Relaxed surfaces of AlCu17P9 (Pmm2)

Miller indices refer to the conventional cell with roughly a = 11.6 Å, b = 11.6 Å, c = 5.5 Å. A slab's termination, or an adsorbate's site, needn't be the most stable one. Unless it was free, the lattice is the bulk crystal's, which may come from another functional.

A (010) slab (2 Al, 34 Cu and 18 P atoms), relaxed in r2SCAN with the first 18 atoms held:
54
Lattice="5.4764 0 0 0 11.5888 0 0 0 23.8486" pbc="T T F"
Cu 2.726 0 10.931
Cu 5.475 0 10.866
P 4.096 1.941 10.897
Cu 0.001 3.899 10.895
Cu 2.718 3.869 10.924
P 4.093 5.794 10.915
Cu 0.001 7.69 10.895
Cu 2.718 7.72 10.924
P 4.096 9.647 10.897
P 1.366 0 12.871
Cu 2.755 1.964 12.871
Al 5.445 1.962 12.871
P 1.365 3.896 12.871
Cu 2.782 5.794 12.871
Cu 5.414 5.794 12.871
P 1.365 7.692 12.871
Cu 2.755 9.625 12.871
Al 5.445 9.627 12.871
P 4.115 1.937 6.988
P 4.108 5.794 6.985
P 4.115 9.652 6.988
Cu 2.911 0 7.28
Cu 5.326 0 7.292
Cu 2.898 3.867 7.279
Cu 5.322 3.866 7.297
Cu 2.898 7.722 7.279
Cu 5.322 7.723 7.297
Cu 0.008 1.932 8.944
Cu 2.73 1.934 8.911
Cu 2.761 5.794 8.944
Cu 0.008 9.657 8.944
Cu 2.73 9.655 8.911
P 1.385 0 8.953
P 1.377 3.873 8.963
Cu 5.449 5.794 8.955
P 1.377 7.715 8.963
P 4.086 1.934 14.85
P 4.09 5.794 14.836
P 4.086 9.654 14.85
Cu 0.012 0 14.907
Cu 2.679 0 14.882
Cu 0.003 3.885 14.894
Cu 2.687 3.863 14.876
Cu 0.003 7.703 14.894
Cu 2.687 7.726 14.876
Cu 0.147 1.935 16.53
Cu 2.559 1.924 16.53
Cu 0.131 5.794 16.541
Cu 2.562 5.794 16.514
Cu 0.147 9.654 16.53
Cu 2.559 9.665 16.53
P 1.346 3.868 16.848
P 1.346 7.721 16.848
P 1.327 0 16.883
